Relaxed surfaces of Zr6Ga2C (P21/c)

Miller indices refer to the conventional cell with roughly a = 5.8 Å, b = 7.1 Å, c = 10.4 Å, beta = 122.6°. A slab's termination, or an adsorbate's site, needn't be the most stable one. Unless it was free, the lattice is the bulk crystal's, which may come from another functional.

A (011) slab with F added as an adsorbate (C8FGa16Zr48, net moment 17.4 μB), relaxed in r2SCAN with the first 36 atoms held:
73
Lattice="-11.5842 0 0 -5.6045 -11.2208 0 0 0 24.5206" pbc="T T F"
Ga -16.79 -11.165 6.121
Ga -10.998 -11.165 6.121
Zr -9.395 -2 6.442
Zr -3.603 -2 6.442
Zr -10.891 -5.192 6.87
Zr -5.099 -5.192 6.87
Zr -10.57 -8.461 6.998
Zr -4.778 -8.461 6.998
Zr -13.51 -10.489 7.086
Zr -7.718 -10.489 7.086
Zr -13.341 -7.195 7.168
Zr -7.549 -7.195 7.168
Ga -8.126 -4.536 7.303
Ga -2.334 -4.536 7.303
Zr -12.38 -2.2 7.583
Zr -6.588 -2.2 7.583
C -11.426 -6.795 8.304
C -5.634 -6.795 8.304
C -8.599 -1.128 8.255
C -2.807 -1.128 8.255
Zr -10.577 -0.075 8.838
Zr -4.785 -0.075 8.838
Ga -14.652 -8.984 9.084
Ga -8.859 -8.984 9.084
Zr -9.449 -6.328 9.423
Zr -3.657 -6.328 9.423
Zr -9.289 -3.01 9.409
Zr -3.497 -3.01 9.409
Zr -12.287 -5.105 9.654
Zr -6.495 -5.105 9.654
Zr -12.02 -8.406 9.865
Zr -6.228 -8.406 9.865
Zr -7.79 -0.185 10.163
Zr -1.998 -0.185 10.163
Ga -11.883 -2.386 10.269
Ga -6.091 -2.386 10.269
Ga -10.907 -6.684 11.749
Ga -5.122 -6.685 11.749
Zr -14.998 -8.882 11.852
Zr -9.208 -8.885 11.863
Zr -10.776 -0.657 12.153
Zr -4.976 -0.675 12.166
Zr -10.504 -3.962 12.368
Zr -4.71 -3.966 12.374
Zr -13.492 -6.053 12.62
Zr -7.711 -6.069 12.615
Zr -7.555 -2.753 12.594
Zr -1.754 -2.727 12.628
Ga -8.149 -0.092 12.927
Ga -2.345 -0.075 12.908
Zr -12.218 -8.998 13.172
Zr -6.414 -9.004 13.193
C -11.352 -2.258 13.722
C -5.59 -2.289 13.714
C -8.404 -7.96 13.776
C -14.185 -7.946 13.764
Zr -10.403 -6.881 14.428
Zr -4.605 -6.869 14.427
Ga -8.874 -4.538 14.719
Ga -3.08 -4.529 14.725
Zr -14.892 -9.809 14.924
Zr -9.452 -1.877 14.856
Zr -3.683 -1.875 14.878
Zr -9.018 -9.825 14.99
Zr -6.457 -0.628 15.006
Zr -0.664 -0.604 15.032
Zr -11.872 -3.915 15.127
Zr -6.11 -3.889 15.153
Zr -13.383 -7.088 15.577
Zr -7.6 -7.066 15.579
Ga -11.556 -9.139 15.876
Ga -5.78 -9.081 15.9
F -2.609 -0.432 16.163

A (011) slab with F added as an adsorbate (C8FGa16Zr48, net moment 18.1 μB), relaxed in r2SCAN with the first 36 atoms held:
73
Lattice="-11.5842 0 0 -5.6045 -11.2208 0 0 0 24.5206" pbc="T T F"
Ga -16.79 -11.165 6.121
Ga -10.998 -11.165 6.121
Zr -9.395 -2 6.442
Zr -3.603 -2 6.442
Zr -10.891 -5.192 6.87
Zr -5.099 -5.192 6.87
Zr -10.57 -8.461 6.998
Zr -4.778 -8.461 6.998
Zr -13.51 -10.489 7.086
Zr -7.718 -10.489 7.086
Zr -13.341 -7.195 7.168
Zr -7.549 -7.195 7.168
Ga -8.126 -4.536 7.303
Ga -2.334 -4.536 7.303
Zr -12.38 -2.2 7.583
Zr -6.588 -2.2 7.583
C -11.426 -6.795 8.304
C -5.634 -6.795 8.304
C -8.599 -1.128 8.255
C -2.807 -1.128 8.255
Zr -10.577 -0.075 8.838
Zr -4.785 -0.075 8.838
Ga -14.652 -8.984 9.084
Ga -8.859 -8.984 9.084
Zr -9.449 -6.328 9.423
Zr -3.657 -6.328 9.423
Zr -9.289 -3.01 9.409
Zr -3.497 -3.01 9.409
Zr -12.287 -5.105 9.654
Zr -6.495 -5.105 9.654
Zr -12.02 -8.406 9.865
Zr -6.228 -8.406 9.865
Zr -7.79 -0.185 10.163
Zr -1.998 -0.185 10.163
Ga -11.883 -2.386 10.269
Ga -6.091 -2.386 10.269
Ga -10.911 -6.69 11.753
Ga -5.11 -6.681 11.768
Zr -15.028 -8.893 11.856
Zr -9.224 -8.904 11.858
Zr -4.983 -0.663 12.142
Zr -10.789 -0.66 12.153
Zr -10.509 -3.969 12.347
Zr -4.732 -3.97 12.391
Zr -13.521 -6.08 12.566
Zr -7.729 -6.064 12.593
Zr -1.768 -2.751 12.587
Zr -7.565 -2.734 12.588
Ga -8.167 -0.082 12.942
Ga -2.347 -0.088 12.935
Zr -12.237 -9.003 13.174
Zr -6.428 -8.976 13.179
C -11.366 -2.295 13.694
C -5.597 -2.264 13.708
C -8.43 -7.958 13.77
C -14.206 -7.944 13.755
Zr -10.426 -6.881 14.447
Zr -4.607 -6.837 14.484
Ga -8.89 -4.534 14.683
Ga -3.015 -4.518 14.652
Zr -9.456 -1.874 14.842
Zr -3.678 -1.887 14.83
Zr -14.952 -9.783 14.923
Zr -9.055 -9.81 14.961
Zr -0.668 -0.688 15.031
Zr -6.447 -0.613 15.019
Zr -11.891 -3.89 15.147
Zr -6.143 -3.888 15.157
Zr -7.574 -7.03 15.527
Zr -13.386 -7.072 15.553
Ga -5.936 -9.254 15.887
Ga -11.581 -9.125 15.889
F -5.832 -5.784 16.209

A (011) slab with H added as an adsorbate (C8Ga16HZr48, net moment 17.7 μB), relaxed in r2SCAN with the first 36 atoms held:
73
Lattice="-11.5842 0 0 -5.6045 -11.2208 0 0 0 24.5206" pbc="T T F"
Ga -16.79 -11.165 6.121
Ga -10.998 -11.165 6.121
Zr -9.395 -2 6.442
Zr -3.603 -2 6.442
Zr -10.891 -5.192 6.87
Zr -5.099 -5.192 6.87
Zr -10.57 -8.461 6.998
Zr -4.778 -8.461 6.998
Zr -13.51 -10.489 7.086
Zr -7.718 -10.489 7.086
Zr -13.341 -7.195 7.168
Zr -7.549 -7.195 7.168
Ga -8.126 -4.536 7.303
Ga -2.334 -4.536 7.303
Zr -12.38 -2.2 7.583
Zr -6.588 -2.2 7.583
C -11.426 -6.795 8.304
C -5.634 -6.795 8.304
C -8.599 -1.128 8.255
C -2.807 -1.128 8.255
Zr -10.577 -0.075 8.838
Zr -4.785 -0.075 8.838
Ga -14.652 -8.984 9.084
Ga -8.859 -8.984 9.084
Zr -9.449 -6.328 9.423
Zr -3.657 -6.328 9.423
Zr -9.289 -3.01 9.409
Zr -3.497 -3.01 9.409
Zr -12.287 -5.105 9.654
Zr -6.495 -5.105 9.654
Zr -12.02 -8.406 9.865
Zr -6.228 -8.406 9.865
Zr -7.79 -0.185 10.163
Zr -1.998 -0.185 10.163
Ga -11.883 -2.386 10.269
Ga -6.091 -2.386 10.269
Ga -10.907 -6.685 11.752
Ga -5.118 -6.687 11.753
Zr -15.004 -8.889 11.856
Zr -9.21 -8.889 11.864
Zr -10.787 -0.658 12.157
Zr -4.978 -0.673 12.158
Zr -10.512 -3.962 12.374
Zr -4.718 -3.967 12.369
Zr -13.498 -6.061 12.616
Zr -7.712 -6.064 12.615
Zr -7.558 -2.751 12.594
Zr -1.76 -2.742 12.609
Ga -8.15 -0.094 12.934
Ga -2.339 -0.081 12.91
Zr -12.22 -9 13.179
Zr -6.418 -8.995 13.182
C -11.366 -2.259 13.726
C -5.583 -2.282 13.717
C -8.409 -7.957 13.776
C -14.19 -7.948 13.766
Zr -10.408 -6.878 14.434
Zr -4.615 -6.874 14.437
Ga -8.88 -4.536 14.723
Ga -3.082 -4.536 14.716
Zr -14.892 -9.805 14.931
Zr -9.455 -1.873 14.854
Zr -3.66 -1.874 14.858
Zr -9.035 -9.84 14.972
Zr -6.44 -0.615 15.02
Zr -0.687 -0.612 15.042
Zr -11.897 -3.885 15.147
Zr -6.117 -3.881 15.149
Zr -13.388 -7.083 15.576
Zr -7.608 -7.071 15.579
Ga -11.559 -9.125 15.886
Ga -5.809 -9.12 15.893
H -2.617 -0.369 15.912

A (011) slab with H added as an adsorbate (C8Ga16HZr48, net moment 18.1 μB), relaxed in r2SCAN with the first 36 atoms held:
73
Lattice="-11.5842 0 0 -5.6045 -11.2208 0 0 0 24.5206" pbc="T T F"
Ga -16.79 -11.165 6.121
Ga -10.998 -11.165 6.121
Zr -9.395 -2 6.442
Zr -3.603 -2 6.442
Zr -10.891 -5.192 6.87
Zr -5.099 -5.192 6.87
Zr -10.57 -8.461 6.998
Zr -4.778 -8.461 6.998
Zr -13.51 -10.489 7.086
Zr -7.718 -10.489 7.086
Zr -13.341 -7.195 7.168
Zr -7.549 -7.195 7.168
Ga -8.126 -4.536 7.303
Ga -2.334 -4.536 7.303
Zr -12.38 -2.2 7.583
Zr -6.588 -2.2 7.583
C -11.426 -6.795 8.304
C -5.634 -6.795 8.304
C -8.599 -1.128 8.255
C -2.807 -1.128 8.255
Zr -10.577 -0.075 8.838
Zr -4.785 -0.075 8.838
Ga -14.652 -8.984 9.084
Ga -8.859 -8.984 9.084
Zr -9.449 -6.328 9.423
Zr -3.657 -6.328 9.423
Zr -9.289 -3.01 9.409
Zr -3.497 -3.01 9.409
Zr -12.287 -5.105 9.654
Zr -6.495 -5.105 9.654
Zr -12.02 -8.406 9.865
Zr -6.228 -8.406 9.865
Zr -7.79 -0.185 10.163
Zr -1.998 -0.185 10.163
Ga -11.883 -2.386 10.269
Ga -6.091 -2.386 10.269
Ga -5.119 -6.687 11.75
Ga -10.903 -6.683 11.766
Zr -15.005 -8.89 11.861
Zr -9.221 -8.892 11.854
Zr -10.769 -0.666 12.148
Zr -4.99 -0.662 12.154
Zr -10.512 -3.966 12.374
Zr -4.719 -3.967 12.361
Zr -13.513 -6.06 12.595
Zr -7.723 -6.074 12.589
Zr -7.554 -2.748 12.593
Zr -1.757 -2.74 12.603
Ga -8.134 -0.088 12.934
Ga -2.361 -0.088 12.941
Zr -12.217 -8.986 13.183
Zr -6.431 -9.004 13.173
C -11.368 -2.267 13.716
C -5.574 -2.281 13.709
C -14.208 -7.944 13.78
C -8.403 -7.948 13.757
Zr -4.627 -6.872 14.434
Zr -10.423 -6.844 14.482
Ga -8.845 -4.525 14.683
Ga -3.085 -4.537 14.703
Zr -9.455 -1.876 14.845
Zr -3.66 -1.874 14.848
Zr -14.856 -9.813 14.947
Zr -9.129 -9.788 14.925
Zr -6.443 -0.638 15.032
Zr -0.642 -0.61 15.016
Zr -11.913 -3.905 15.154
Zr -6.104 -3.879 15.152
Zr -7.6 -7.079 15.561
Zr -13.373 -7.033 15.561
Ga -11.667 -9.173 15.899
Ga -5.778 -9.116 15.889
H -11.66 -5.866 15.89

A (011) slab with H added as an adsorbate (C8Ga16HZr48, net moment 18.4 μB), relaxed in r2SCAN with the first 36 atoms held:
73
Lattice="-11.5842 0 0 -5.6045 -11.2208 0 0 0 24.5206" pbc="T T F"
Ga -16.79 -11.165 6.121
Ga -10.998 -11.165 6.121
Zr -9.395 -2 6.442
Zr -3.603 -2 6.442
Zr -10.891 -5.192 6.87
Zr -5.099 -5.192 6.87
Zr -10.57 -8.461 6.998
Zr -4.778 -8.461 6.998
Zr -13.51 -10.489 7.086
Zr -7.718 -10.489 7.086
Zr -13.341 -7.195 7.168
Zr -7.549 -7.195 7.168
Ga -8.126 -4.536 7.303
Ga -2.334 -4.536 7.303
Zr -12.38 -2.2 7.583
Zr -6.588 -2.2 7.583
C -11.426 -6.795 8.304
C -5.634 -6.795 8.304
C -8.599 -1.128 8.255
C -2.807 -1.128 8.255
Zr -10.577 -0.075 8.838
Zr -4.785 -0.075 8.838
Ga -14.652 -8.984 9.084
Ga -8.859 -8.984 9.084
Zr -9.449 -6.328 9.423
Zr -3.657 -6.328 9.423
Zr -9.289 -3.01 9.409
Zr -3.497 -3.01 9.409
Zr -12.287 -5.105 9.654
Zr -6.495 -5.105 9.654
Zr -12.02 -8.406 9.865
Zr -6.228 -8.406 9.865
Zr -7.79 -0.185 10.163
Zr -1.998 -0.185 10.163
Ga -11.883 -2.386 10.269
Ga -6.091 -2.386 10.269
Ga -10.907 -6.682 11.751
Ga -5.121 -6.684 11.752
Zr -15.003 -8.887 11.858
Zr -9.215 -8.892 11.856
Zr -10.771 -0.661 12.152
Zr -4.988 -0.656 12.156
Zr -10.505 -3.963 12.368
Zr -4.713 -3.969 12.366
Zr -13.505 -6.058 12.607
Zr -7.725 -6.069 12.589
Zr -7.554 -2.746 12.603
Zr -1.759 -2.745 12.596
Ga -8.139 -0.086 12.943
Ga -2.354 -0.093 12.943
Zr -12.218 -8.99 13.177
Zr -6.427 -8.997 13.178
C -11.369 -2.274 13.716
C -5.577 -2.277 13.678
C -14.198 -7.943 13.765
C -8.403 -7.944 13.758
Zr -10.415 -6.874 14.438
Zr -4.622 -6.866 14.441
Ga -8.855 -4.535 14.71
Ga -3.08 -4.524 14.709
Zr -9.45 -1.874 14.846
Zr -14.88 -9.8 14.943
Zr -9.098 -9.796 14.933
Zr -3.693 -1.866 14.881
Zr -0.639 -0.608 15.021
Zr -11.904 -3.883 15.143
Zr -6.436 -0.662 15.053
Zr -6.097 -3.836 15.187
Zr -13.395 -7.063 15.569
Zr -7.611 -7.061 15.565
Ga -11.635 -9.164 15.882
Ga -5.816 -9.115 15.894
H -5.374 -2.134 16.246

A (011) slab with N added as an adsorbate (C8Ga16NZr48, net moment 15.1 μB), relaxed in r2SCAN with the first 36 atoms held:
73
Lattice="-11.5842 0 0 -5.6045 -11.2208 0 0 0 24.5206" pbc="T T F"
Ga -16.79 -11.165 6.121
Ga -10.998 -11.165 6.121
Zr -9.395 -2 6.442
Zr -3.603 -2 6.442
Zr -10.891 -5.192 6.87
Zr -5.099 -5.192 6.87
Zr -10.57 -8.461 6.998
Zr -4.778 -8.461 6.998
Zr -13.51 -10.489 7.086
Zr -7.718 -10.489 7.086
Zr -13.341 -7.195 7.168
Zr -7.549 -7.195 7.168
Ga -8.126 -4.536 7.303
Ga -2.334 -4.536 7.303
Zr -12.38 -2.2 7.583
Zr -6.588 -2.2 7.583
C -11.426 -6.795 8.304
C -5.634 -6.795 8.304
C -8.599 -1.128 8.255
C -2.807 -1.128 8.255
Zr -10.577 -0.075 8.838
Zr -4.785 -0.075 8.838
Ga -14.652 -8.984 9.084
Ga -8.859 -8.984 9.084
Zr -9.449 -6.328 9.423
Zr -3.657 -6.328 9.423
Zr -9.289 -3.01 9.409
Zr -3.497 -3.01 9.409
Zr -12.287 -5.105 9.654
Zr -6.495 -5.105 9.654
Zr -12.02 -8.406 9.865
Zr -6.228 -8.406 9.865
Zr -7.79 -0.185 10.163
Zr -1.998 -0.185 10.163
Ga -11.883 -2.386 10.269
Ga -6.091 -2.386 10.269
Ga -5.135 -6.697 11.748
Ga -10.909 -6.684 11.761
Zr -9.199 -8.898 11.861
Zr -14.956 -8.836 11.858
Zr -10.772 -0.635 12.146
Zr -4.977 -0.681 12.167
Zr -4.704 -3.982 12.337
Zr -10.495 -3.926 12.349
Zr -7.709 -6.089 12.607
Zr -7.545 -2.79 12.591
Zr -1.764 -2.755 12.607
Zr -13.353 -6.044 12.926
Ga -8.13 -0.139 12.905
Ga -2.345 -0.093 12.932
Zr -12.187 -9.106 13.197
Zr -6.39 -9.03 13.176
C -11.358 -2.25 13.694
C -5.571 -2.303 13.705
C -14.154 -7.986 13.841
C -8.376 -7.962 13.771
Zr -10.421 -6.883 14.427
Zr -4.615 -6.918 14.429
Ga -8.871 -4.556 14.699
Zr -14.993 -9.911 14.83
Ga -3.327 -4.534 14.806
Zr -9.437 -1.9 14.818
Zr -9.094 -9.809 14.932
Zr -3.654 -1.861 14.852
N -12.265 -5.891 14.985
Zr -6.463 -0.681 15.024
Zr -0.623 -0.626 15.01
Zr -12.02 -3.877 15.126
Zr -6.139 -3.884 15.162
Zr -7.602 -7.076 15.584
Zr -13.464 -7.277 15.776
Ga -11.601 -9.248 15.936
Ga -5.816 -9.123 15.916

A (011) slab with N added as an adsorbate (C8Ga16NZr48, net moment 17.1 μB), relaxed in r2SCAN with the first 36 atoms held:
73
Lattice="-11.5842 0 0 -5.6045 -11.2208 0 0 0 24.5206" pbc="T T F"
Ga -16.79 -11.165 6.121
Ga -10.998 -11.165 6.121
Zr -9.395 -2 6.442
Zr -3.603 -2 6.442
Zr -10.891 -5.192 6.87
Zr -5.099 -5.192 6.87
Zr -10.57 -8.461 6.998
Zr -4.778 -8.461 6.998
Zr -13.51 -10.489 7.086
Zr -7.718 -10.489 7.086
Zr -13.341 -7.195 7.168
Zr -7.549 -7.195 7.168
Ga -8.126 -4.536 7.303
Ga -2.334 -4.536 7.303
Zr -12.38 -2.2 7.583
Zr -6.588 -2.2 7.583
C -11.426 -6.795 8.304
C -5.634 -6.795 8.304
C -8.599 -1.128 8.255
C -2.807 -1.128 8.255
Zr -10.577 -0.075 8.838
Zr -4.785 -0.075 8.838
Ga -14.652 -8.984 9.084
Ga -8.859 -8.984 9.084
Zr -9.449 -6.328 9.423
Zr -3.657 -6.328 9.423
Zr -9.289 -3.01 9.409
Zr -3.497 -3.01 9.409
Zr -12.287 -5.105 9.654
Zr -6.495 -5.105 9.654
Zr -12.02 -8.406 9.865
Zr -6.228 -8.406 9.865
Zr -7.79 -0.185 10.163
Zr -1.998 -0.185 10.163
Ga -11.883 -2.386 10.269
Ga -6.091 -2.386 10.269
Ga -10.907 -6.692 11.738
Ga -5.133 -6.669 11.781
Zr -15.013 -8.883 11.86
Zr -9.193 -8.896 11.854
Zr -4.978 -0.648 12.135
Zr -10.783 -0.655 12.161
Zr -10.503 -3.967 12.326
Zr -4.707 -3.943 12.395
Zr -13.502 -6.092 12.574
Zr -7.769 -6.077 12.6
Zr -7.546 -2.763 12.62
Zr -1.754 -2.765 12.582
Ga -8.155 -0.092 12.944
Ga -2.332 -0.103 12.919
Zr -12.207 -9.032 13.179
Zr -6.424 -8.988 13.18
C -11.352 -2.308 13.684
C -5.581 -2.252 13.719
C -14.174 -7.962 13.766
C -8.401 -7.929 13.803
Zr -10.427 -6.884 14.411
Zr -4.625 -6.815 14.516
Ga -8.952 -4.537 14.679
Ga -2.985 -4.521 14.658
Zr -9.445 -1.865 14.846
Zr -3.658 -1.893 14.813
Zr -14.975 -9.79 14.906
Zr -9.072 -9.836 14.913
Zr -0.68 -0.748 15.026
Zr -6.428 -0.616 15.018
Zr -11.868 -3.906 15.147
Zr -6.182 -3.936 15.202
Zr -13.367 -7.083 15.557
Zr -7.588 -7.077 15.731
N -6.008 -5.877 15.77
Ga -6.01 -9.332 15.882
Ga -11.533 -9.105 15.903

A (011) slab with Cl added as an adsorbate (C8ClGa16Zr48, net moment 13.1 μB), relaxed in r2SCAN with the first 36 atoms held:
73
Lattice="-11.5842 0 0 -5.6045 -11.2208 0 0 0 24.5206" pbc="T T F"
Ga -16.79 -11.165 6.121
Ga -10.998 -11.165 6.121
Zr -9.395 -2 6.442
Zr -3.603 -2 6.442
Zr -10.891 -5.192 6.87
Zr -5.099 -5.192 6.87
Zr -10.57 -8.461 6.998
Zr -4.778 -8.461 6.998
Zr -13.51 -10.489 7.086
Zr -7.718 -10.489 7.086
Zr -13.341 -7.195 7.168
Zr -7.549 -7.195 7.168
Ga -8.126 -4.536 7.303
Ga -2.334 -4.536 7.303
Zr -12.38 -2.2 7.583
Zr -6.588 -2.2 7.583
C -11.426 -6.795 8.304
C -5.634 -6.795 8.304
C -8.599 -1.128 8.255
C -2.807 -1.128 8.255
Zr -10.577 -0.075 8.838
Zr -4.785 -0.075 8.838
Ga -14.652 -8.984 9.084
Ga -8.859 -8.984 9.084
Zr -9.449 -6.328 9.423
Zr -3.657 -6.328 9.423
Zr -9.289 -3.01 9.409
Zr -3.497 -3.01 9.409
Zr -12.287 -5.105 9.654
Zr -6.495 -5.105 9.654
Zr -12.02 -8.406 9.865
Zr -6.228 -8.406 9.865
Zr -7.79 -0.185 10.163
Zr -1.998 -0.185 10.163
Ga -11.883 -2.386 10.269
Ga -6.091 -2.386 10.269
Ga -5.118 -6.69 11.749
Zr -9.221 -8.893 11.848
Ga -10.897 -6.677 11.754
Zr -15.02 -8.915 11.856
Zr -10.782 -0.681 12.172
Zr -4.948 -0.687 12.184
Zr -4.72 -3.963 12.34
Zr -10.527 -3.954 12.405
Zr -13.51 -6.101 12.557
Zr -7.72 -6.051 12.616
Zr -7.561 -2.757 12.603
Zr -1.774 -2.754 12.601
Ga -8.123 -0.1 12.942
Ga -2.321 -0.098 12.952
Zr -12.201 -9.011 13.158
Zr -6.443 -8.971 13.174
C -14.194 -7.959 13.743
C -5.565 -2.301 13.724
C -8.418 -7.943 13.77
C -11.391 -2.276 13.754
Zr -10.434 -6.874 14.449
Zr -4.626 -6.868 14.433
Ga -3.074 -4.573 14.599
Ga -8.893 -4.546 14.747
Zr -9.441 -1.873 14.83
Zr -14.858 -9.796 14.935
Zr -9.17 -9.814 14.867
Zr -3.617 -1.931 14.924
Zr -6.39 -0.644 15.042
Zr -6.11 -3.908 15.133
Zr -0.599 -0.562 15.055
Zr -11.958 -3.845 15.221
Zr -13.409 -7.065 15.548
Zr -7.616 -7.081 15.576
Ga -11.667 -9.147 15.891
Ga -5.776 -9.103 15.894
Cl -1.632 -2.128 16.85

A (011) slab with Cl added as an adsorbate (C8ClGa16Zr48, net moment 17.2 μB), relaxed in r2SCAN with the first 36 atoms held:
73
Lattice="-11.5842 0 0 -5.6045 -11.2208 0 0 0 24.5206" pbc="T T F"
Ga -16.79 -11.165 6.121
Ga -10.998 -11.165 6.121
Zr -9.395 -2 6.442
Zr -3.603 -2 6.442
Zr -10.891 -5.192 6.87
Zr -5.099 -5.192 6.87
Zr -10.57 -8.461 6.998
Zr -4.778 -8.461 6.998
Zr -13.51 -10.489 7.086
Zr -7.718 -10.489 7.086
Zr -13.341 -7.195 7.168
Zr -7.549 -7.195 7.168
Ga -8.126 -4.536 7.303
Ga -2.334 -4.536 7.303
Zr -12.38 -2.2 7.583
Zr -6.588 -2.2 7.583
C -11.426 -6.795 8.304
C -5.634 -6.795 8.304
C -8.599 -1.128 8.255
C -2.807 -1.128 8.255
Zr -10.577 -0.075 8.838
Zr -4.785 -0.075 8.838
Ga -14.652 -8.984 9.084
Ga -8.859 -8.984 9.084
Zr -9.449 -6.328 9.423
Zr -3.657 -6.328 9.423
Zr -9.289 -3.01 9.409
Zr -3.497 -3.01 9.409
Zr -12.287 -5.105 9.654
Zr -6.495 -5.105 9.654
Zr -12.02 -8.406 9.865
Zr -6.228 -8.406 9.865
Zr -7.79 -0.185 10.163
Zr -1.998 -0.185 10.163
Ga -11.883 -2.386 10.269
Ga -6.091 -2.386 10.269
Ga -10.897 -6.69 11.749
Ga -5.123 -6.686 11.744
Zr -15.001 -8.885 11.851
Zr -9.208 -8.898 11.869
Zr -10.773 -0.662 12.157
Zr -4.976 -0.676 12.158
Zr -10.505 -3.965 12.36
Zr -4.711 -3.967 12.363
Zr -13.487 -6.06 12.604
Zr -7.713 -6.066 12.604
Zr -7.558 -2.751 12.589
Zr -1.749 -2.738 12.626
Ga -8.145 -0.091 12.923
Ga -2.35 -0.087 12.957
Zr -12.216 -8.995 13.169
Zr -6.422 -8.998 13.19
C -11.345 -2.268 13.724
C -5.594 -2.289 13.704
C -8.403 -7.951 13.775
C -14.189 -7.943 13.756
Zr -10.41 -6.876 14.432
Zr -4.605 -6.859 14.416
Ga -8.872 -4.54 14.712
Ga -3.064 -4.537 14.697
Zr -14.871 -9.806 14.927
Zr -9.441 -1.883 14.857
Zr -3.696 -1.912 14.867
Zr -9.053 -9.803 14.991
Zr -6.448 -0.613 14.999
Zr -0.61 -0.595 15.036
Zr -11.862 -3.931 15.124
Zr -6.117 -3.886 15.147
Zr -13.392 -7.077 15.571
Zr -7.593 -7.047 15.568
Ga -11.59 -9.129 15.878
Ga -5.751 -9.059 15.879
Cl -2.625 -0.492 16.78

A (011) slab with Cl added as an adsorbate (C8ClGa16Zr48, net moment 16.6 μB), relaxed in r2SCAN with the first 36 atoms held:
73
Lattice="-11.5842 0 0 -5.6045 -11.2208 0 0 0 24.5206" pbc="T T F"
Ga -16.79 -11.165 6.121
Ga -10.998 -11.165 6.121
Zr -9.395 -2 6.442
Zr -3.603 -2 6.442
Zr -10.891 -5.192 6.87
Zr -5.099 -5.192 6.87
Zr -10.57 -8.461 6.998
Zr -4.778 -8.461 6.998
Zr -13.51 -10.489 7.086
Zr -7.718 -10.489 7.086
Zr -13.341 -7.195 7.168
Zr -7.549 -7.195 7.168
Ga -8.126 -4.536 7.303
Ga -2.334 -4.536 7.303
Zr -12.38 -2.2 7.583
Zr -6.588 -2.2 7.583
C -11.426 -6.795 8.304
C -5.634 -6.795 8.304
C -8.599 -1.128 8.255
C -2.807 -1.128 8.255
Zr -10.577 -0.075 8.838
Zr -4.785 -0.075 8.838
Ga -14.652 -8.984 9.084
Ga -8.859 -8.984 9.084
Zr -9.449 -6.328 9.423
Zr -3.657 -6.328 9.423
Zr -9.289 -3.01 9.409
Zr -3.497 -3.01 9.409
Zr -12.287 -5.105 9.654
Zr -6.495 -5.105 9.654
Zr -12.02 -8.406 9.865
Zr -6.228 -8.406 9.865
Zr -7.79 -0.185 10.163
Zr -1.998 -0.185 10.163
Ga -11.883 -2.386 10.269
Ga -6.091 -2.386 10.269
Ga -10.91 -6.677 11.745
Zr -9.226 -8.892 11.849
Ga -5.119 -6.69 11.751
Zr -15.01 -8.901 11.856
Zr -10.772 -0.661 12.141
Zr -4.994 -0.68 12.2
Zr -10.503 -3.961 12.36
Zr -4.726 -3.968 12.367
Zr -13.516 -6.073 12.584
Zr -7.714 -6.064 12.602
Zr -7.542 -2.753 12.636
Zr -1.765 -2.751 12.583
Ga -8.124 -0.089 12.939
Ga -2.373 -0.107 12.943
Zr -12.213 -8.987 13.152
Zr -6.447 -9.01 13.176
C -11.38 -2.274 13.701
C -14.203 -7.951 13.759
C -8.408 -7.943 13.757
C -5.564 -2.29 13.757
Zr -10.427 -6.868 14.425
Zr -4.63 -6.877 14.442
Ga -8.875 -4.539 14.716
Ga -3.076 -4.536 14.669
Zr -9.473 -1.867 14.818
Zr -14.844 -9.803 14.947
Zr -9.164 -9.802 14.884
Zr -3.674 -1.894 14.942
Zr -0.663 -0.618 15.012
Zr -11.913 -3.894 15.127
Zr -6.441 -0.63 15.08
Zr -6.106 -3.988 15.157
Zr -7.617 -7.08 15.567
Zr -13.406 -7.043 15.559
Ga -11.674 -9.154 15.874
Ga -5.789 -9.124 15.88
Cl -5.437 -2.191 16.991

A (011) slab with N added as an adsorbate (C4Ga8NZr24), relaxed in RPBE with the first 22 atoms held:
37
Lattice="5.8274 0 0 -0.2078 11.3162 0 0 0 24.6005" pbc="T T F"
Ga 0.448 0.089 6.082
Zr 2.022 9.289 6.454
Zr 0.471 6.069 6.871
Zr 0.812 2.836 7
Zr 3.724 0.726 7.113
Zr 3.855 4.057 7.177
Ga 3.272 6.746 7.285
Zr 4.824 9.116 7.59
C -0.046 4.478 8.337
C 2.802 10.179 8.281
Zr 0.81 11.228 8.864
Ga 2.558 2.251 9.114
Zr 1.956 4.942 9.418
Zr 2.13 8.277 9.434
Zr 4.925 6.159 9.683
Zr 5.22 2.836 9.875
Zr 3.62 11.133 10.192
Ga 5.34 8.911 10.307
Ga 0.487 4.596 11.793
Zr 2.207 2.373 11.908
Zr 0.607 10.671 12.226
Zr 0.902 7.347 12.418
Zr 3.868 8.506 12.689
Zr 3.833 5.189 12.998
Ga 3.268 11.184 12.951
Zr 5.037 2.124 13.273
C 0.025 9.025 13.754
C 3.024 3.237 13.91
Zr 0.933 4.356 14.516
Zr 2.106 1.323 14.841
Ga 2.301 6.748 14.924
Zr 1.959 9.429 14.881
N 4.873 5.352 15.077
Zr 5.024 10.664 15.071
Zr 5.26 7.357 15.202
Zr 3.682 3.941 15.861
Ga 5.614 2.027 16.128

A (011) slab with N added as an adsorbate (C4Ga8NZr24), relaxed in RPBE with the first 22 atoms held:
37
Lattice="5.8274 0 0 -0.2078 11.3162 0 0 0 24.6005" pbc="T T F"
Ga 0.448 0.089 6.082
Zr 2.022 9.289 6.454
Zr 0.471 6.069 6.871
Zr 0.812 2.836 7
Zr 3.724 0.726 7.113
Zr 3.855 4.057 7.177
Ga 3.272 6.746 7.285
Zr 4.824 9.116 7.59
C -0.046 4.478 8.337
C 2.802 10.179 8.281
Zr 0.81 11.228 8.864
Ga 2.558 2.251 9.114
Zr 1.956 4.942 9.418
Zr 2.13 8.277 9.434
Zr 4.925 6.159 9.683
Zr 5.22 2.836 9.875
Zr 3.62 11.133 10.192
Ga 5.34 8.911 10.307
Ga 0.487 4.596 11.793
Zr 2.207 2.373 11.908
Zr 0.607 10.671 12.226
Zr 0.902 7.347 12.418
Zr 3.655 5.157 12.619
Zr 3.872 8.517 12.675
Ga 3.278 11.229 12.985
Zr 5.025 2.235 13.25
C 0.03 8.996 13.753
C 3.035 3.304 13.869
Zr 0.975 4.429 14.566
Ga 2.571 6.755 14.713
Zr 2.198 1.426 14.921
Zr 1.969 9.404 14.856
Zr 5.023 10.589 15.081
Zr 5.329 7.301 15.263
Zr 3.867 4.171 15.771
N 5.473 5.369 15.897
Ga 5.475 1.925 16.045
